Relaxed structures from a DFT study of these cases:
- a single Mo adatom on bare RuAl(110)
- a 2-atom Mo cluster on bare RuAl(110)
- a 3-atom Mo cluster on bare RuAl(110)
- a 4-atom Mo cluster on bare RuAl(110)
- a 5-atom Mo cluster on bare RuAl(110)
- a 6-atom Mo cluster on bare RuAl(110)

They can include metastable forms and reference structures, such as a clean host or a free molecule. Learned potentials proposed many of the starting structures, and made any amorphous part.

A slab (Al32Mo5Ru32, net moment 2.2 μB), relaxed in r2SCAN+rVV10 with the first 32 atoms held:
69
Lattice="11.9071 0 0 -5.9535 8.4196 0 0 0 24.8" pbc="T T F"
Al 1.488 0 2
Al 4.465 0 2
Al 7.442 0 2
Al 10.419 0 2
Ru 0 2.105 2
Ru 2.977 2.105 2
Ru 5.954 2.105 2
Ru 8.93 2.105 2
Al -1.488 4.21 2
Al 1.488 4.21 2
Al 4.465 4.21 2
Al 7.442 4.21 2
Ru -2.977 6.315 2
Ru 0 6.315 2
Ru 2.977 6.315 2
Ru 5.954 6.315 2
Ru 0 0 4.105
Ru 2.977 0 4.105
Ru 5.954 0 4.105
Ru 8.93 0 4.105
Al -1.488 2.105 4.105
Al 1.488 2.105 4.105
Al 4.465 2.105 4.105
Al 7.442 2.105 4.105
Ru -2.977 4.21 4.105
Ru 0 4.21 4.105
Ru 2.977 4.21 4.105
Ru 5.954 4.21 4.105
Al -4.465 6.315 4.105
Al -1.488 6.315 4.105
Al 1.488 6.315 4.105
Al 4.465 6.315 4.105
Al -1.488 8.415 6.134
Al 1.462 0.002 6.183
Al 7.469 0.002 6.183
Al 10.419 0.02 6.159
Ru 0.003 2.115 6.232
Ru 2.963 2.08 6.239
Ru 5.968 2.08 6.239
Ru 8.928 2.115 6.232
Al -1.488 4.211 6.215
Al 1.496 4.201 6.206
Al 4.465 4.182 6.181
Al 7.435 4.201 6.206
Ru -3.002 6.322 6.191
Ru 0.025 6.322 6.192
Ru 3.003 6.311 6.173
Ru 5.927 6.311 6.173
Al -1.488 6.336 8.132
Al 1.627 6.255 8.189
Al 7.303 6.255 8.189
Al 4.465 2.067 8.31
Al -1.488 2.151 8.34
Ru 3.022 4.167 8.309
Ru 5.909 4.167 8.309
Al 4.465 6.309 8.282
Ru 8.954 0.003 8.361
Ru 11.883 0.003 8.361
Al 1.461 2.14 8.357
Al 7.47 2.14 8.357
Ru -2.989 4.292 8.392
Ru 0.012 4.292 8.392
Ru -3 8.413 8.365
Ru 0.023 8.412 8.366
Mo -3.073 6.199 10.306
Mo 0.098 6.198 10.306
Mo -4.478 8 10.258
Mo 1.501 7.998 10.258
Mo -1.49 7.977 10.479

A slab (Al32Mo5Ru32), relaxed in RPBE with the first 32 atoms held:
69
Lattice="11.9071 0 0 -5.9535 8.4196 0 0 0 24.8" pbc="T T F"
Al 1.488 0 2
Al 4.465 0 2
Al 7.442 0 2
Al 10.419 0 2
Ru 0 2.105 2
Ru 2.977 2.105 2
Ru 5.954 2.105 2
Ru 8.93 2.105 2
Al -1.488 4.21 2
Al 1.488 4.21 2
Al 4.465 4.21 2
Al 7.442 4.21 2
Ru -2.977 6.315 2
Ru 0 6.315 2
Ru 2.977 6.315 2
Ru 5.954 6.315 2
Ru 0 0 4.105
Ru 2.977 0 4.105
Ru 5.954 0 4.105
Ru 8.93 0 4.105
Al -1.488 2.105 4.105
Al 1.488 2.105 4.105
Al 4.465 2.105 4.105
Al 7.442 2.105 4.105
Ru -2.977 4.21 4.105
Ru 0 4.21 4.105
Ru 2.977 4.21 4.105
Ru 5.954 4.21 4.105
Al -4.465 6.315 4.105
Al -1.488 6.315 4.105
Al 1.488 6.315 4.105
Al 4.465 6.315 4.105
Al 1.463 0.001 6.242
Al 7.468 0.001 6.242
Al 10.419 0.017 6.21
Al 4.465 4.181 6.234
Ru -3 6.322 6.242
Ru 0.023 6.322 6.242
Ru 3.001 6.311 6.222
Ru 5.93 6.311 6.222
Al -1.488 8.414 6.196
Ru 0.001 2.114 6.278
Ru 2.962 2.078 6.283
Ru 5.968 2.078 6.283
Ru 8.929 2.114 6.278
Al -1.488 4.212 6.272
Al 1.493 4.201 6.258
Al 7.437 4.202 6.259
Al -1.488 6.331 8.251
Al 1.624 6.271 8.307
Al 7.307 6.271 8.307
Al 4.465 2.066 8.418
Al -1.488 2.169 8.45
Ru 3.015 4.166 8.394
Ru 5.916 4.166 8.394
Al 4.465 6.3 8.4
Ru 8.97 0.013 8.462
Ru 11.867 0.013 8.461
Al 1.462 2.132 8.467
Al 7.468 2.132 8.467
Ru -2.997 4.287 8.49
Ru 0.021 4.287 8.49
Ru -3.002 8.412 8.481
Ru 0.025 8.411 8.481
Mo -4.496 8.022 10.423
Mo 1.519 8.021 10.423
Mo -3.083 6.224 10.484
Mo 0.107 6.223 10.483
Mo -1.489 8.02 10.642

A slab (Al32Mo5Ru32, net moment 3.4 μB), relaxed in r2SCAN+rVV10 with the first 32 atoms held:
69
Lattice="11.9071 0 0 -5.9535 8.4196 0 0 0 24.8" pbc="T T F"
Al 1.488 0 2
Al 4.465 0 2
Al 7.442 0 2
Al 10.419 0 2
Ru 0 2.105 2
Ru 2.977 2.105 2
Ru 5.954 2.105 2
Ru 8.93 2.105 2
Al -1.488 4.21 2
Al 1.488 4.21 2
Al 4.465 4.21 2
Al 7.442 4.21 2
Ru -2.977 6.315 2
Ru 0 6.315 2
Ru 2.977 6.315 2
Ru 5.954 6.315 2
Ru 0 0 4.105
Ru 2.977 0 4.105
Ru 5.954 0 4.105
Ru 8.93 0 4.105
Al -1.488 2.105 4.105
Al 1.488 2.105 4.105
Al 4.465 2.105 4.105
Al 7.442 2.105 4.105
Ru -2.977 4.21 4.105
Ru 0 4.21 4.105
Ru 2.977 4.21 4.105
Ru 5.954 4.21 4.105
Al -4.465 6.315 4.105
Al -1.488 6.315 4.105
Al 1.488 6.315 4.105
Al 4.465 6.315 4.105
Ru 0.034 2.105 6.167
Ru 2.977 2.105 6.202
Ru 5.92 2.105 6.166
Ru 8.93 2.105 6.15
Al -1.474 4.227 6.175
Al 1.512 4.213 6.202
Al 4.442 4.214 6.202
Al 7.428 4.227 6.175
Ru -2.977 6.305 6.228
Ru 0 6.315 6.242
Ru 2.977 6.325 6.228
Ru 5.954 6.315 6.242
Al -4.441 8.416 6.202
Al -1.512 8.416 6.203
Al 1.474 8.403 6.175
Al 4.48 8.403 6.175
Al -1.471 2.105 8.034
Al 7.425 2.105 8.034
Ru 2.976 0.042 8.319
Al 1.452 2.106 8.337
Al 4.501 2.104 8.337
Ru 2.977 4.168 8.318
Al -4.443 6.34 8.347
Al -1.51 6.341 8.347
Al 1.511 6.288 8.347
Al 4.443 6.289 8.347
Ru 8.93 0.008 8.388
Ru -0.002 4.217 8.362
Ru 5.955 4.216 8.362
Ru 8.93 4.202 8.388
Ru 0.002 8.413 8.362
Ru 5.952 8.413 8.362
Mo 7.441 0.79 10.229
Mo 10.42 0.79 10.228
Mo -1.487 3.42 10.229
Mo 7.441 3.421 10.228
Mo 8.93 2.105 11.647

A slab (Al32Mo5Ru32), relaxed in RPBE with the first 32 atoms held:
69
Lattice="11.9071 0 0 -5.9535 8.4196 0 0 0 24.8" pbc="T T F"
Al 1.488 0 2
Al 4.465 0 2
Al 7.442 0 2
Al 10.419 0 2
Ru 0 2.105 2
Ru 2.977 2.105 2
Ru 5.954 2.105 2
Ru 8.93 2.105 2
Al -1.488 4.21 2
Al 1.488 4.21 2
Al 4.465 4.21 2
Al 7.442 4.21 2
Ru -2.977 6.315 2
Ru 0 6.315 2
Ru 2.977 6.315 2
Ru 5.954 6.315 2
Ru 0 0 4.105
Ru 2.977 0 4.105
Ru 5.954 0 4.105
Ru 8.93 0 4.105
Al -1.488 2.105 4.105
Al 1.488 2.105 4.105
Al 4.465 2.105 4.105
Al 7.442 2.105 4.105
Ru -2.977 4.21 4.105
Ru 0 4.21 4.105
Ru 2.977 4.21 4.105
Ru 5.954 4.21 4.105
Al -4.465 6.315 4.105
Al -1.488 6.315 4.105
Al 1.488 6.315 4.105
Al 4.465 6.315 4.105
Ru 0.034 2.105 6.22
Ru 2.977 2.105 6.25
Ru 5.92 2.105 6.22
Ru 8.93 2.105 6.199
Al -1.474 4.223 6.234
Al 7.428 4.223 6.234
Al 1.474 8.407 6.234
Al 4.48 8.407 6.234
Al 1.508 4.216 6.253
Al 4.445 4.216 6.252
Ru -2.977 6.3 6.276
Ru 0 6.315 6.291
Ru 2.977 6.33 6.277
Ru 5.954 6.315 6.291
Al -4.445 8.414 6.253
Al -1.508 8.413 6.253
Al -1.475 2.105 8.146
Al 7.429 2.105 8.146
Ru 2.976 0.035 8.408
Ru 2.977 4.175 8.407
Ru 8.93 0.005 8.501
Al 1.461 2.105 8.461
Al 4.493 2.104 8.461
Ru 0.003 4.217 8.47
Ru 5.949 4.217 8.47
Ru 8.93 4.205 8.501
Al -4.446 6.335 8.463
Al -1.508 6.336 8.463
Al 1.508 6.294 8.463
Al 4.446 6.295 8.463
Ru -5.949 8.413 8.47
Ru -0.003 8.413 8.47
Mo 7.439 0.785 10.387
Mo 10.422 0.785 10.387
Mo -1.485 3.425 10.387
Mo 7.438 3.426 10.386
Mo 8.93 2.105 11.844

A slab (Al32Mo6Ru32), relaxed in PBEsol with the first 32 atoms held:
70
Lattice="11.9071 0 0 -5.9535 8.4196 0 0 0 24.8" pbc="T T F"
Al 1.488 0 2
Al 4.465 0 2
Al 7.442 0 2
Al 10.419 0 2
Ru 0 2.105 2
Ru 2.977 2.105 2
Ru 5.954 2.105 2
Ru 8.93 2.105 2
Al -1.488 4.21 2
Al 1.488 4.21 2
Al 4.465 4.21 2
Al 7.442 4.21 2
Ru -2.977 6.315 2
Ru 0 6.315 2
Ru 2.977 6.315 2
Ru 5.954 6.315 2
Ru 0 0 4.105
Ru 2.977 0 4.105
Ru 5.954 0 4.105
Ru 8.93 0 4.105
Al -1.488 2.105 4.105
Al 1.488 2.105 4.105
Al 4.465 2.105 4.105
Al 7.442 2.105 4.105
Ru -2.977 4.21 4.105
Ru 0 4.21 4.105
Ru 2.977 4.21 4.105
Ru 5.954 4.21 4.105
Al -4.465 6.315 4.105
Al -1.488 6.315 4.105
Al 1.488 6.315 4.105
Al 4.465 6.315 4.105
Al 10.419 0.011 6.131
Al -1.488 8.412 6.125
Ru 2.967 2.071 6.22
Ru 5.964 2.071 6.22
Al -1.488 4.214 6.19
Al 1.523 4.198 6.164
Al 4.465 4.185 6.199
Al 7.407 4.198 6.164
Ru -2.995 6.317 6.215
Ru 0.018 6.317 6.215
Ru 2.992 6.31 6.191
Ru 5.939 6.31 6.191
Al -4.493 8.418 6.17
Al 1.516 8.418 6.171
Ru 0 2.127 6.256
Ru 8.931 2.127 6.256
Al -1.489 6.359 8.203
Ru 2.961 0.025 8.327
Ru 5.969 0.025 8.327
Al 4.465 2.117 8.307
Ru 2.977 4.169 8.281
Ru 5.954 4.169 8.281
Al 1.588 6.261 8.265
Al 4.466 6.258 8.32
Al 7.342 6.261 8.264
Ru 3.023 8.406 8.324
Ru 5.908 8.406 8.324
Al 1.466 2.122 8.366
Al 7.465 2.121 8.366
Al 10.419 2.089 8.366
Ru 0.034 4.242 8.379
Ru 8.897 4.241 8.379
Mo -1.489 4.33 10.179
Mo -4.53 8.159 10.188
Mo 1.552 8.159 10.188
Mo -2.993 6.454 10.469
Mo 0.016 6.452 10.468
Mo -1.489 8.28 10.464

A slab (Al32Mo6Ru32), relaxed in PBEsol with the first 32 atoms held:
70
Lattice="11.9071 0 0 -5.9535 8.4196 0 0 0 24.8" pbc="T T F"
Al 1.488 0 2
Al 4.465 0 2
Al 7.442 0 2
Al 10.419 0 2
Ru 0 2.105 2
Ru 2.977 2.105 2
Ru 5.954 2.105 2
Ru 8.93 2.105 2
Al -1.488 4.21 2
Al 1.488 4.21 2
Al 4.465 4.21 2
Al 7.442 4.21 2
Ru -2.977 6.315 2
Ru 0 6.315 2
Ru 2.977 6.315 2
Ru 5.954 6.315 2
Ru 0 0 4.105
Ru 2.977 0 4.105
Ru 5.954 0 4.105
Ru 8.93 0 4.105
Al -1.488 2.105 4.105
Al 1.488 2.105 4.105
Al 4.465 2.105 4.105
Al 7.442 2.105 4.105
Ru -2.977 4.21 4.105
Ru 0 4.21 4.105
Ru 2.977 4.21 4.105
Ru 5.954 4.21 4.105
Al -4.465 6.315 4.105
Al -1.488 6.315 4.105
Al 1.488 6.315 4.105
Al 4.465 6.315 4.105
Al 4.446 0.004 6.192
Ru 0.035 2.105 6.16
Ru 2.968 2.105 6.192
Ru 5.958 2.105 6.209
Ru 8.912 2.105 6.154
Al -1.456 4.225 6.157
Al 1.498 4.219 6.202
Al 4.446 4.206 6.192
Al 7.421 4.229 6.174
Ru -2.975 6.309 6.221
Ru -0.004 6.326 6.233
Ru 2.979 6.32 6.221
Ru 5.949 6.304 6.233
Al -4.456 8.411 6.202
Al 1.467 8.4 6.174
Al 4.497 8.405 6.158
Al -1.474 2.105 8.036
Al 7.522 2.105 8.215
Ru 2.969 0.044 8.29
Al 4.461 2.105 8.291
Ru -2.959 4.247 8.294
Ru 2.969 4.166 8.29
Al 1.486 6.253 8.336
Al 4.471 6.259 8.343
Al -4.468 6.376 8.336
Al -1.482 6.371 8.344
Ru 2.994 8.382 8.294
Ru 11.87 0.006 8.366
Al 1.438 2.105 8.364
Ru -0.037 4.205 8.366
Ru 5.967 4.216 8.378
Ru 0.015 8.414 8.378
Mo 10.336 0.8 10.23
Mo -1.57 3.408 10.231
Mo 7.537 0.168 10.289
Mo 7.537 4.04 10.288
Mo 6.241 2.104 10.481
Mo 8.804 2.106 11.564

A slab (Al32Mo6Ru32), relaxed in PBEsol with the first 32 atoms held:
70
Lattice="11.9071 0 0 -5.9535 8.4196 0 0 0 24.8" pbc="T T F"
Al 1.488 0 2
Al 4.465 0 2
Al 7.442 0 2
Al 10.419 0 2
Ru 0 2.105 2
Ru 2.977 2.105 2
Ru 5.954 2.105 2
Ru 8.93 2.105 2
Al -1.488 4.21 2
Al 1.488 4.21 2
Al 4.465 4.21 2
Al 7.442 4.21 2
Ru -2.977 6.315 2
Ru 0 6.315 2
Ru 2.977 6.315 2
Ru 5.954 6.315 2
Ru 0 0 4.105
Ru 2.977 0 4.105
Ru 5.954 0 4.105
Ru 8.93 0 4.105
Al -1.488 2.105 4.105
Al 1.488 2.105 4.105
Al 4.465 2.105 4.105
Al 7.442 2.105 4.105
Ru -2.977 4.21 4.105
Ru 0 4.21 4.105
Ru 2.977 4.21 4.105
Ru 5.954 4.21 4.105
Al -4.465 6.315 4.105
Al -1.488 6.315 4.105
Al 1.488 6.315 4.105
Al 4.465 6.315 4.105
Al 1.507 0.004 6.192
Ru -0.004 2.105 6.209
Ru 2.985 2.105 6.192
Ru 5.919 2.105 6.16
Ru 8.95 2.105 6.153
Al -1.467 4.23 6.174
Al 1.507 4.206 6.191
Al 4.456 4.218 6.202
Al 7.41 4.225 6.158
Ru -2.978 6.31 6.221
Ru 0.004 6.305 6.232
Ru 2.975 6.32 6.221
Ru 5.958 6.325 6.232
Al -1.497 8.411 6.202
Al 1.457 8.405 6.158
Al 4.487 8.4 6.174
Al 7.429 2.105 8.035
Al 10.34 2.105 8.216
Ru 2.983 0.043 8.29
Al 1.491 2.105 8.292
Ru -2.994 4.248 8.295
Ru 2.983 4.167 8.29
Al 1.482 6.26 8.343
Al 4.469 6.251 8.335
Al -4.472 6.37 8.343
Al -1.485 6.378 8.336
Ru 2.96 8.381 8.295
Ru 5.992 0.007 8.368
Al 4.513 2.105 8.363
Ru -0.014 4.217 8.379
Ru 5.992 4.203 8.367
Ru 5.939 8.413 8.379
Mo 7.522 0.804 10.232
Mo 7.522 3.406 10.231
Mo 10.321 0.169 10.291
Mo -1.585 4.04 10.291
Mo -0.29 2.105 10.484
Mo 9.061 2.105 11.567

A slab (Al32Mo6Ru32, net moment 4.7 μB), relaxed in r2SCAN+rVV10 with the first 32 atoms held:
70
Lattice="11.9071 0 0 -5.9535 8.4196 0 0 0 24.8" pbc="T T F"
Al 1.488 0 2
Al 4.465 0 2
Al 7.442 0 2
Al 10.419 0 2
Ru 0 2.105 2
Ru 2.977 2.105 2
Ru 5.954 2.105 2
Ru 8.93 2.105 2
Al -1.488 4.21 2
Al 1.488 4.21 2
Al 4.465 4.21 2
Al 7.442 4.21 2
Ru -2.977 6.315 2
Ru 0 6.315 2
Ru 2.977 6.315 2
Ru 5.954 6.315 2
Ru 0 0 4.105
Ru 2.977 0 4.105
Ru 5.954 0 4.105
Ru 8.93 0 4.105
Al -1.488 2.105 4.105
Al 1.488 2.105 4.105
Al 4.465 2.105 4.105
Al 7.442 2.105 4.105
Ru -2.977 4.21 4.105
Ru 0 4.21 4.105
Ru 2.977 4.21 4.105
Ru 5.954 4.21 4.105
Al -4.465 6.315 4.105
Al -1.488 6.315 4.105
Al 1.488 6.315 4.105
Al 4.465 6.315 4.105
Al 10.419 0.005 6.129
Al -1.488 8.417 6.126
Ru 2.965 2.075 6.222
Ru 5.965 2.075 6.221
Al -1.489 4.212 6.191
Al 1.524 4.198 6.169
Al 4.465 4.186 6.212
Al 7.406 4.198 6.169
Ru -2.989 6.316 6.221
Ru 0.012 6.316 6.221
Ru 2.988 6.308 6.195
Ru 5.943 6.308 6.195
Al -4.491 8.417 6.172
Al 1.514 8.417 6.172
Ru -0.003 2.124 6.254
Ru 8.933 2.124 6.254
Al -1.488 6.361 8.214
Ru 2.962 0.031 8.347
Ru 5.968 0.031 8.348
Al 1.458 2.118 8.346
Al 4.465 2.129 8.286
Al 7.472 2.118 8.346
Al 10.419 2.081 8.345
Ru 2.962 4.171 8.31
Ru 5.968 4.171 8.31
Al 4.465 6.247 8.3
Al 1.573 6.265 8.251
Al 7.357 6.266 8.251
Ru 3.023 8.398 8.341
Ru 5.907 8.398 8.342
Ru 0.023 4.239 8.402
Ru 8.907 4.24 8.403
Mo -1.488 4.283 10.212
Mo -4.535 8.153 10.207
Mo 1.559 8.152 10.207
Mo -3.011 6.437 10.488
Mo 0.034 6.436 10.487
Mo -1.489 8.259 10.493

A slab (Al32Mo6Ru32), relaxed in RPBE with the first 32 atoms held:
70
Lattice="11.9071 0 0 -5.9535 8.4196 0 0 0 24.8" pbc="T T F"
Al 1.488 0 2
Al 4.465 0 2
Al 7.442 0 2
Al 10.419 0 2
Ru 0 2.105 2
Ru 2.977 2.105 2
Ru 5.954 2.105 2
Ru 8.93 2.105 2
Al -1.488 4.21 2
Al 1.488 4.21 2
Al 4.465 4.21 2
Al 7.442 4.21 2
Ru -2.977 6.315 2
Ru 0 6.315 2
Ru 2.977 6.315 2
Ru 5.954 6.315 2
Ru 0 0 4.105
Ru 2.977 0 4.105
Ru 5.954 0 4.105
Ru 8.93 0 4.105
Al -1.488 2.105 4.105
Al 1.488 2.105 4.105
Al 4.465 2.105 4.105
Al 7.442 2.105 4.105
Ru -2.977 4.21 4.105
Ru 0 4.21 4.105
Ru 2.977 4.21 4.105
Ru 5.954 4.21 4.105
Al -4.465 6.315 4.105
Al -1.488 6.315 4.105
Al 1.488 6.315 4.105
Al 4.465 6.315 4.105
Al 10.419 0.009 6.182
Al 1.519 4.201 6.219
Al 7.412 4.201 6.219
Ru 2.988 6.311 6.245
Ru 5.943 6.311 6.245
Al -4.488 8.417 6.232
Al -1.488 8.413 6.188
Al 1.512 8.417 6.232
Ru -0.001 2.125 6.303
Ru 2.966 2.074 6.267
Ru 5.964 2.074 6.267
Ru 8.931 2.125 6.303
Al -1.488 4.214 6.251
Al 4.465 4.186 6.255
Ru -2.99 6.315 6.275
Ru 0.013 6.315 6.275
Al -1.489 6.353 8.329
Al 4.465 2.115 8.395
Ru 2.968 4.17 8.393
Ru 5.962 4.171 8.393
Al 1.578 6.282 8.369
Al 4.465 6.252 8.416
Al 7.353 6.282 8.369
Ru 3.029 8.406 8.445
Ru 5.901 8.407 8.444
Ru 2.962 0.024 8.464
Ru 5.968 0.024 8.463
Al 1.462 2.113 8.457
Al 7.468 2.113 8.457
Al 10.419 2.098 8.452
Ru 0.034 4.242 8.512
Ru 8.896 4.242 8.512
Mo -1.488 4.28 10.354
Mo -4.553 8.178 10.369
Mo 1.576 8.178 10.369
Mo -3.017 6.448 10.655
Mo 0.04 6.447 10.655
Mo -1.488 8.284 10.657

A slab (Al32Mo6Ru32, net moment 3 μB), relaxed in r2SCAN+rVV10 with the first 32 atoms held:
70
Lattice="11.9071 0 0 -5.9535 8.4196 0 0 0 24.8" pbc="T T F"
Al 1.488 0 2
Al 4.465 0 2
Al 7.442 0 2
Al 10.419 0 2
Ru 0 2.105 2
Ru 2.977 2.105 2
Ru 5.954 2.105 2
Ru 8.93 2.105 2
Al -1.488 4.21 2
Al 1.488 4.21 2
Al 4.465 4.21 2
Al 7.442 4.21 2
Ru -2.977 6.315 2
Ru 0 6.315 2
Ru 2.977 6.315 2
Ru 5.954 6.315 2
Ru 0 0 4.105
Ru 2.977 0 4.105
Ru 5.954 0 4.105
Ru 8.93 0 4.105
Al -1.488 2.105 4.105
Al 1.488 2.105 4.105
Al 4.465 2.105 4.105
Al 7.442 2.105 4.105
Ru -2.977 4.21 4.105
Ru 0 4.21 4.105
Ru 2.977 4.21 4.105
Ru 5.954 4.21 4.105
Al -4.465 6.315 4.105
Al -1.488 6.315 4.105
Al 1.488 6.315 4.105
Al 4.465 6.315 4.105
Al 1.512 0.004 6.197
Ru -0.008 2.105 6.215
Ru 2.983 2.105 6.193
Ru 5.924 2.105 6.167
Ru 8.951 2.105 6.163
Al -1.472 4.232 6.179
Al 1.512 4.206 6.197
Al 4.45 4.216 6.206
Al 7.415 4.224 6.164
Ru -2.98 6.31 6.22
Ru 0.005 6.307 6.232
Ru 2.973 6.319 6.22
Ru 5.959 6.323 6.232
Al -1.503 8.414 6.206
Al 1.462 8.406 6.164
Al 4.482 8.397 6.179
Al 7.435 2.105 8.035
Al 10.343 2.105 8.221
Ru 2.984 0.04 8.318
Al 1.495 2.105 8.271
Al 4.507 2.105 8.343
Ru -2.992 4.246 8.329
Ru 2.984 4.17 8.318
Al 1.482 6.262 8.324
Al 4.464 6.254 8.31
Al -4.472 6.367 8.324
Al -1.49 6.375 8.311
Ru 2.961 8.383 8.329
Ru 5.983 0.008 8.379
Ru -0.014 4.215 8.388
Ru 5.983 4.202 8.379
Ru 5.94 8.415 8.388
Mo 7.494 0.815 10.245
Mo 7.494 3.394 10.246
Mo 10.355 0.171 10.321
Mo -1.552 4.039 10.321
Mo -0.23 2.105 10.486
Mo 9.086 2.105 11.57

A slab (Al32Mo6Ru32), relaxed in RPBE with the first 32 atoms held:
70
Lattice="11.9071 0 0 -5.9535 8.4196 0 0 0 24.8" pbc="T T F"
Al 1.488 0 2
Al 4.465 0 2
Al 7.442 0 2
Al 10.419 0 2
Ru 0 2.105 2
Ru 2.977 2.105 2
Ru 5.954 2.105 2
Ru 8.93 2.105 2
Al -1.488 4.21 2
Al 1.488 4.21 2
Al 4.465 4.21 2
Al 7.442 4.21 2
Ru -2.977 6.315 2
Ru 0 6.315 2
Ru 2.977 6.315 2
Ru 5.954 6.315 2
Ru 0 0 4.105
Ru 2.977 0 4.105
Ru 5.954 0 4.105
Ru 8.93 0 4.105
Al -1.488 2.105 4.105
Al 1.488 2.105 4.105
Al 4.465 2.105 4.105
Al 7.442 2.105 4.105
Ru -2.977 4.21 4.105
Ru 0 4.21 4.105
Ru 2.977 4.21 4.105
Ru 5.954 4.21 4.105
Al -4.465 6.315 4.105
Al -1.488 6.315 4.105
Al 1.488 6.315 4.105
Al 4.465 6.315 4.105
Al 1.506 0.003 6.249
Ru 2.983 2.105 6.244
Ru 5.925 2.105 6.22
Ru 8.951 2.105 6.214
Al -1.471 4.228 6.24
Al 1.506 4.207 6.249
Al 7.417 4.22 6.22
Al 1.463 8.41 6.22
Al 4.482 8.402 6.239
Ru -0.004 2.105 6.263
Al 4.454 4.218 6.256
Ru -2.98 6.307 6.266
Ru 0.005 6.306 6.281
Ru 2.974 6.322 6.266
Ru 5.958 6.323 6.28
Al -1.499 8.412 6.256
Al 7.436 2.105 8.155
Al 10.352 2.105 8.335
Ru 2.985 0.037 8.405
Al 1.491 2.105 8.388
Ru -2.993 4.243 8.429
Ru 2.984 4.173 8.405
Al 1.483 6.267 8.434
Al 4.464 6.264 8.42
Al -4.471 6.362 8.434
Al -1.489 6.365 8.42
Ru 2.961 8.386 8.428
Ru 5.98 0.005 8.491
Al 4.504 2.105 8.464
Ru -0.014 4.216 8.507
Ru 5.981 4.205 8.491
Ru 5.94 8.413 8.507
Mo 7.504 0.807 10.414
Mo 7.504 3.402 10.415
Mo 10.325 0.156 10.487
Mo -1.582 4.054 10.487
Mo -0.259 2.105 10.659
Mo 9.071 2.106 11.795
